Relaxed structures from a DFT study of interstitial H near the interface of monoclinic HfO2(001) on amorphous SiO2

They can include metastable forms and reference structures, such as a clean host or a free molecule. Learned potentials proposed many of the starting structures, and made any amorphous part.

A periodic cell (HHf100O356Si78, charge +1), relaxed in HSE06:
535
Lattice="11.5873 11.5557 0 -11.3424 11.5557 0 0 0 26.6217" pbc="T T T"
O -0.965 1.832 0.113
O 0.531 4.081 0.055
O 2.881 8.646 0.09
O -3.521 8.84 0.105
O 7.945 8.838 0.107
O -8.012 11.325 0.098
O 3.457 11.328 0.096
O -0.843 13.387 0.106
O 0.652 15.638 0.054
O 3.005 20.202 0.095
O 1.186 6.737 0.216
O 1.308 18.293 0.219
O -5.187 15.709 0.311
O 6.281 15.708 0.315
O -1.827 5.296 0.527
O 0.593 9.309 0.512
O -8.558 13.855 0.518
O 2.91 13.857 0.516
O -1.705 16.854 0.527
O 0.716 20.864 0.517
O -3.886 11.817 0.621
O 7.583 11.819 0.623
Hf -5.774 11.406 0.673
Hf 5.695 11.408 0.673
O -6.003 7.02 0.753
O 5.46 7.021 0.757
Hf 3.551 6.786 0.942
Hf 3.677 18.341 0.944
Hf -1.463 9.017 0.971
Hf -1.341 20.571 0.975
Hf 0.787 2.234 1.225
Hf 0.91 13.79 1.219
Hf -3.585 16.047 1.248
Hf -3.704 4.489 1.251
Hf -2.217 12.348 1.404
Hf 9.25 12.346 1.412
Hf -6.618 14.752 1.39
Hf 4.849 14.75 1.39
Hf 0.131 5.588 1.583
Hf -9.058 10.101 1.555
Hf 2.409 10.101 1.55
Hf 0.253 17.143 1.584
Hf -4.64 7.997 1.673
Hf 6.824 7.998 1.675
O 3.617 4.908 1.763
O -10.145 11.872 1.789
O 1.321 11.873 1.781
O -3.031 14.245 1.816
O 8.438 14.243 1.824
O 3.742 16.464 1.765
O -5.613 9.733 1.888
O 5.856 9.738 1.891
O -0.833 7.355 2.008
O -0.709 18.911 2.011
O -1.336 10.695 2.401
O 10.132 10.693 2.412
O -5.872 13.01 2.366
O 5.595 13.009 2.366
O 0.909 3.779 2.545
O -3.719 6.17 2.464
O 1.032 15.334 2.543
O -3.597 17.727 2.464
O -8.181 8.357 2.571
O 3.287 8.359 2.567
O -0.639 1.746 2.747
O -2.846 8.671 2.719
O 8.619 8.672 2.723
O -0.518 13.304 2.738
O 1.672 6.272 2.828
O -7.61 10.964 2.789
O 3.855 10.963 2.79
O -5.038 15.579 2.827
O 6.43 15.577 2.831
O 1.793 17.826 2.832
O -1.14 5.115 3.229
O -7.8 14.411 3.23
O 3.665 14.409 3.227
O -1.016 16.673 3.229
O 1.248 9.739 3.268
O -3.198 12.116 3.283
O 8.267 12.113 3.288
O 1.372 21.294 3.279
O -5.577 7.582 3.488
O 5.889 7.585 3.49
Hf 0.34 11.558 3.65
Hf 2.622 4.622 3.693
Hf -1.968 6.97 3.707
Hf -6.628 9.349 3.743
Hf 4.839 9.352 3.745
Hf -11.125 11.556 3.659
Hf -4.197 13.848 3.682
Hf 7.271 13.847 3.688
Hf 2.746 16.175 3.692
Hf -1.846 18.525 3.708
Hf -7.371 12.612 4.028
Hf 4.095 12.611 4.029
Hf 1.77 7.936 4.126
Hf -2.796 10.303 4.094
Hf 8.671 10.303 4.104
Hf 1.891 19.487 4.131
Hf -0.605 3.355 4.156
Hf -5.146 5.692 4.172
Hf -0.482 14.91 4.152
Hf -5.026 17.25 4.171
O -9.404 12.346 4.419
O 2.061 12.345 4.415
O -2.606 3.032 4.52
O 4.323 5.394 4.482
O -4.808 10.032 4.458
O 6.661 10.03 4.465
O -2.485 14.596 4.509
O 4.447 16.944 4.485
O -0.237 7.561 4.569
O -0.116 19.115 4.576
O -0.919 10.557 5.046
O -5.481 12.875 5.036
O 5.987 12.874 5.039
O 1.306 3.639 5.103
O -3.247 5.932 5.117
O 10.552 10.551 5.07
O 1.429 15.195 5.103
O -3.126 17.491 5.118
O -7.821 8.251 5.162
O 3.644 8.254 5.159
O -0.309 1.467 5.349
O -0.186 13.025 5.337
O 2.068 6.079 5.416
O -2.51 8.387 5.371
O -7.086 10.721 5.35
O 4.384 10.722 5.354
O -4.736 15.338 5.385
O 6.731 15.335 5.39
O 2.193 17.632 5.419
O -2.387 19.944 5.375
O 1.366 8.978 5.918
O -3.182 11.304 5.922
O 8.287 11.31 5.929
O -7.746 13.603 5.905
O 3.721 13.607 5.902
O 1.488 20.526 5.928
O -0.966 4.391 5.955
O -5.506 6.599 6.048
O 5.958 6.601 6.048
O -0.842 15.945 5.955
Hf 1.597 1.741 6.285
Hf -2.978 4.056 6.345
Hf -0.608 8.627 6.336
Hf -5.178 10.966 6.285
Hf 6.288 10.967 6.294
Hf 1.721 13.295 6.279
Hf -2.858 15.614 6.336
Hf -0.487 20.179 6.343
Hf 3.931 6.365 6.371
Hf 4.058 17.912 6.369
Hf -8.355 9.657 6.74
Hf 3.11 9.658 6.743
Hf -1.436 11.978 6.706
Hf 10.033 11.973 6.724
Hf -6.024 14.314 6.71
Hf 5.445 14.307 6.714
Hf 0.774 5.072 6.78
Hf -3.762 7.352 6.783
Hf 0.898 16.619 6.781
Hf -3.643 18.911 6.784
O -9.334 11.441 7.05
O 2.144 11.45 7.047
O 4.367 4.539 7.14
O -4.748 9.129 7.103
O 6.725 9.133 7.112
O -2.369 13.796 7.132
O 4.496 16.091 7.147
O -0.148 6.862 7.238
O 9.114 13.796 7.157
O -0.022 18.413 7.242
O -0.586 10.283 7.644
O 1.645 3.362 7.712
O -5.133 12.611 7.657
O 6.338 12.608 7.663
O 1.778 14.914 7.713
O -0.452 21.827 7.69
O -2.898 5.662 7.764
O -7.464 7.959 7.77
O 4.006 7.964 7.768
O -2.765 17.218 7.768
O -6.677 10.523 7.928
O 4.792 10.52 7.938
O 0.23 12.847 7.947
O 0.11 1.284 7.966
O 2.45 5.921 8.039
O -2.111 8.198 8.033
O -4.317 15.187 7.989
O 7.151 15.177 7.993
O 2.577 17.474 8.042
O -1.985 19.756 8.032
O 2.007 9.301 8.506
O -2.515 11.642 8.517
O 8.949 11.623 8.522
O -7.06 13.993 8.534
O 4.404 13.984 8.538
O 2.137 20.854 8.519
O -0.325 4.708 8.611
O -0.186 16.261 8.616
O -4.802 7.039 8.678
O 6.669 7.037 8.676
Hf -5.788 8.813 8.933
Hf 5.674 8.808 8.939
Hf -10.366 11.104 8.879
Hf 1.089 11.113 8.871
Hf -3.425 13.433 8.895
Hf 8.035 13.419 8.905
Hf 3.325 4.214 8.965
Hf 3.449 15.757 8.969
Hf -1.124 18.054 9.043
Hf -1.233 6.522 9.061
Hf -6.623 12.158 9.266
Hf 4.823 12.151 9.286
Hf 0.153 2.909 9.364
Hf -4.368 5.208 9.42
Hf 2.489 7.558 9.449
Hf -2.085 9.838 9.355
Hf 9.392 9.825 9.376
Hf 0.288 14.446 9.369
Hf -4.246 16.763 9.426
Hf 2.645 19.098 9.436
O -4.074 9.545 9.73
O -8.632 11.831 9.651
O 2.832 11.799 9.676
O 7.412 9.52 9.753
O -1.821 2.388 9.918
O 0.527 7.101 9.924
O -1.702 13.999 9.868
O 5.22 16.449 9.866
O -6.246 16.453 9.859
O 0.658 18.645 9.93
O -0.21 10.134 10.201
O 2.012 3.187 10.297
O -4.753 12.409 10.252
O 6.707 12.394 10.258
O 2.148 14.73 10.306
O -0.063 21.693 10.301
O -2.508 5.374 10.379
O -7.042 7.745 10.392
O 4.423 7.742 10.387
O -2.388 16.938 10.394
O -6.33 10.238 10.506
O 5.154 10.221 10.523
O 0.589 12.547 10.545
O 7.458 14.847 10.524
O -4 14.856 10.529
O 0.467 1.014 10.559
O 2.834 5.602 10.634
O 2.959 17.154 10.631
O -1.775 7.913 10.733
O -1.627 19.455 10.705
O 2.109 8.833 11.11
O -2.497 10.956 11.136
O 8.968 11.014 11.122
O -7.017 13.185 11.053
O 4.439 13.177 11.069
O 2.224 20.39 11.108
O -0.223 3.883 11.243
O -0.083 15.424 11.251
O -4.747 6.122 11.523
Hf -8.984 12.783 11.494
Hf 2.442 12.755 11.529
O -4.635 17.708 11.514
Hf -2.265 3.661 11.575
Hf 4.702 5.929 11.621
Hf -4.404 10.47 11.598
Hf 7.067 10.465 11.609
Hf -2.117 15.179 11.579
Hf 4.839 17.473 11.627
Hf 0.271 19.755 11.637
Hf 0.112 8.246 11.712
Hf -0.709 11.53 11.831
Hf 10.714 11.673 11.798
Hf -5.207 13.771 11.792
Hf 6.246 13.758 11.788
Hf -7.611 9.479 11.893
Hf 3.849 9.461 11.899
Hf 1.542 4.601 12.025
Hf 1.689 16.132 12.023
O -8.49 11.139 12.329
Hf -3.061 7.049 12.398
O -3.958 8.772 12.38
O 7.646 8.807 12.412
O 3.042 11.14 12.357
Hf -2.933 18.57 12.374
O -6.333 15.43 12.479
O 5.122 15.407 12.491
O 1.586 18.424 12.55
O 1.462 6.861 12.57
O -0.455 9.833 12.707
O -0.594 21.35 12.724
O 2.536 2.89 12.837
O -1.706 13.205 12.797
O 9.748 13.241 12.821
O 2.664 14.437 12.849
O -4.145 12.239 12.877
O 7.334 12.242 12.881
O -7.473 7.727 12.998
O 4.002 7.695 12.994
O -3.715 14.637 13.036
O 7.717 14.65 13.038
O -2.125 4.953 13.088
O -6.033 10.534 13.072
O 5.476 10.496 13.092
O 0.82 12.198 13.143
O -1.976 16.53 13.055
O -0.981 7.071 13.178
O -10.738 12.132 13.177
O -0.841 18.66 13.182
O 3.281 5.376 13.274
O 3.411 16.953 13.263
H -1.188 21.139 13.45
Si 4.12 14.645 13.547
Si -7.354 14.695 13.536
O 0.46 4.771 13.647
Si 2.713 6.871 13.591
O 4.906 13.144 13.603
O -6.556 13.188 13.577
Si -3.094 13.265 13.645
O 0.604 16.348 13.641
Si 2.835 18.439 13.577
Si 8.346 13.295 13.66
Si -0.885 5.583 13.94
Si -0.745 17.15 13.926
Si -6.32 11.645 14.216
Si 5.164 11.596 14.241
O 1.605 9.812 14.262
O 1.628 21.346 14.258
O -3.39 6.941 14.371
O -3.289 18.447 14.351
Si -10.686 11.262 14.52
Si 0.832 11.274 14.461
O -7.599 11.139 15.02
O 2.301 7.399 15.063
O -0.672 11.017 15.058
O 3.939 11.035 15.087
O 10.737 10.96 15.091
O -7.461 15.067 15.059
O 4.009 15.07 15.053
O 2.4 18.953 15.051
O -3.159 13.233 15.265
O 8.306 13.265 15.279
O -5.235 11.816 15.384
O 6.273 11.804 15.384
O -1.061 5.376 15.537
Si 1.611 8.792 15.535
O 9.031 9.025 15.509
O -0.941 16.925 15.519
O -2.502 9.113 15.568
Si 1.746 20.347 15.551
O 1.648 11.957 15.703
Si -3.235 7.666 15.784
O -9.884 11.931 15.762
Si -3.115 19.166 15.763
O 0.066 8.641 15.951
Si -1.108 9.773 16.013
O 0.233 20.222 16.082
Si -0.995 21.288 16.098
Si -4.466 12.945 16.233
Si 7 12.947 16.248
Si -8.558 11.146 16.298
Si 2.902 11.117 16.305
O -4.694 7.856 16.425
O 6.788 7.877 16.413
O -5.349 14.304 16.432
O 6.096 14.288 16.448
Si -6.74 15.149 16.489
Si 4.704 15.134 16.497
O -8.939 9.597 16.634
O 2.45 9.591 16.678
O 4.771 5.171 16.764
O 4.873 16.707 16.787
O -2.429 6.889 16.983
O -2.327 18.395 16.977
Si -1.207 5.842 17.076
Si -1.092 17.358 17.069
O -1.217 10.323 17.509
O -7.81 14.54 17.522
O 3.621 14.516 17.509
O 0.159 6.556 17.564
O 10.124 10.295 17.562
O -7.925 11.9 17.556
O 3.524 11.874 17.573
O 0.271 18.073 17.555
O -6.894 7.704 17.655
O 4.593 7.718 17.651
O -4.15 12.331 17.689
O 7.326 12.338 17.706
Si -5.388 8.316 17.79
Si 6.103 8.319 17.792
Si 4.206 6.161 17.922
O -5.165 9.903 17.87
O 6.355 9.9 17.89
Si 4.317 17.704 17.94
O 2.628 6.012 18.117
O 2.738 17.562 18.142
O -1.443 4.676 18.218
O -1.328 16.197 18.212
Si 3.175 13.242 18.377
Si -8.261 13.262 18.38
O 1.508 1.712 18.7
Si -4.441 11.08 18.71
Si 7.021 11.102 18.74
O 1.602 13.248 18.699
Si 1.206 6.37 18.771
Si 1.307 17.913 18.776
Si -1.407 10.578 19.076
Si 10.029 10.605 19.134
O 4.979 5.663 19.247
O -4.816 7.7 19.189
O 6.671 7.681 19.182
O 5.099 17.22 19.264
O -3.006 10.68 19.358
O 10.87 11.94 19.432
O 8.442 10.747 19.452
O -0.62 11.926 19.462
O 1.326 7.718 19.629
O 1.397 19.278 19.614
Si -0.748 4.382 19.686
O 0.661 5.179 19.717
O -7.361 13.288 19.699
O 4.068 13.298 19.703
Si -0.637 15.919 19.688
O 0.768 16.725 19.723
Si 0.391 1.473 19.853
O -0.723 9.379 19.926
O -5.515 11.391 19.87
O 5.907 11.4 19.861
Si 0.494 13.013 19.861
O -0.439 2.837 19.995
O -0.331 14.379 20.007
O -0.621 20.963 19.974
Si -5.323 6.438 20.06
Si 6.144 6.426 20.052
O -4.083 5.459 20.321
O -3.968 16.993 20.321
Si 0.722 8.915 20.501
O -9.656 10.115 20.457
O 1.811 10.124 20.462
Si 0.832 20.472 20.512
Si -6.521 12.34 20.691
Si 4.917 12.357 20.693
O -1.67 4.865 20.925
O -1.555 16.417 20.923
O -10.158 12.548 21.201
O 1.295 12.551 21.211
O -6 6.833 21.486
O 5.463 6.822 21.476
O -7.666 11.538 21.547
O -5.511 13.266 21.526
O 5.945 13.281 21.511
Si -3.137 5.013 21.55
Si -9.268 11.228 21.585
Si 2.187 11.234 21.594
O 3.788 11.554 21.566
Si -3.019 16.561 21.553
O -6.112 15.751 21.99
O 5.352 15.762 21.99
O 0.548 8.471 22.052
O 7.872 15.148 22.139
O 0.678 20.021 22.062
O -3.592 15.143 22.151
Si -5.093 14.554 22.379
Si 6.37 14.562 22.371
Si 5.035 5.701 22.563
Si 5.157 17.265 22.568
O -3.17 6.187 22.689
O -3.051 17.742 22.685
O -9.747 10.6 23.021
O 1.709 10.6 23.028
O 3.542 5.823 23.102
O 3.664 17.385 23.106
Si 0.744 9.322 23.411
Si 0.875 20.881 23.415
O -5.465 5.846 23.857
O -5.281 14.032 23.909
O 6.184 14.033 23.9
O -5.343 17.399 23.852
Si -4.068 6.609 23.987
O -0.691 9.799 23.956
Si -3.947 18.163 23.985
O -0.559 21.362 23.958
O -4.338 8.172 24.249
O 7.125 8.17 24.25
O -1.197 12.246 24.332
O 10.263 12.249 24.339
O -0.225 2.977 24.423
O 1.708 4.673 24.363
O -0.104 14.535 24.419
O 1.832 16.226 24.362
O -3.182 10.416 24.496
O 8.289 10.409 24.498
Si 3.217 5.171 24.557
O 1.335 8.399 24.597
O -7.811 12.985 24.593
O 3.657 12.987 24.59
Si 3.34 16.727 24.558
O 1.465 19.96 24.603
O -0.753 5.492 24.762
Si -1.654 10.761 24.801
Si 9.815 10.76 24.807
O -0.629 17.051 24.761
Si -6.535 13.986 24.902
Si 4.933 13.987 24.899
O -7.204 15.442 24.933
O 4.265 15.444 24.931
Si 0.334 4.352 25.067
Si 0.456 15.908 25.065
Si -0.367 1.607 25.215
Si -0.243 13.163 25.209
O -3.316 6.028 25.304
Si -4.185 9.414 25.291
Si 7.282 9.411 25.292
O -3.193 17.583 25.3
O 3.449 6.215 25.707
O -5.516 10.196 25.715
O 5.954 10.197 25.716
O -10.209 12.631 25.687
O 1.259 12.636 25.684
O 3.568 17.768 25.711
Si -1.778 6.207 25.777
Si -1.656 17.764 25.776
O -1.317 7.711 26.016
Si -8.573 12.652 25.986
Si 2.895 12.653 25.983
O -1.195 19.268 26.017
Si 1.383 8.215 26.194
Si 1.508 19.772 26.199
O -1.491 10.76 26.419
O 9.977 10.759 26.425
O -6.134 13.384 26.373
O 5.335 13.385 26.37
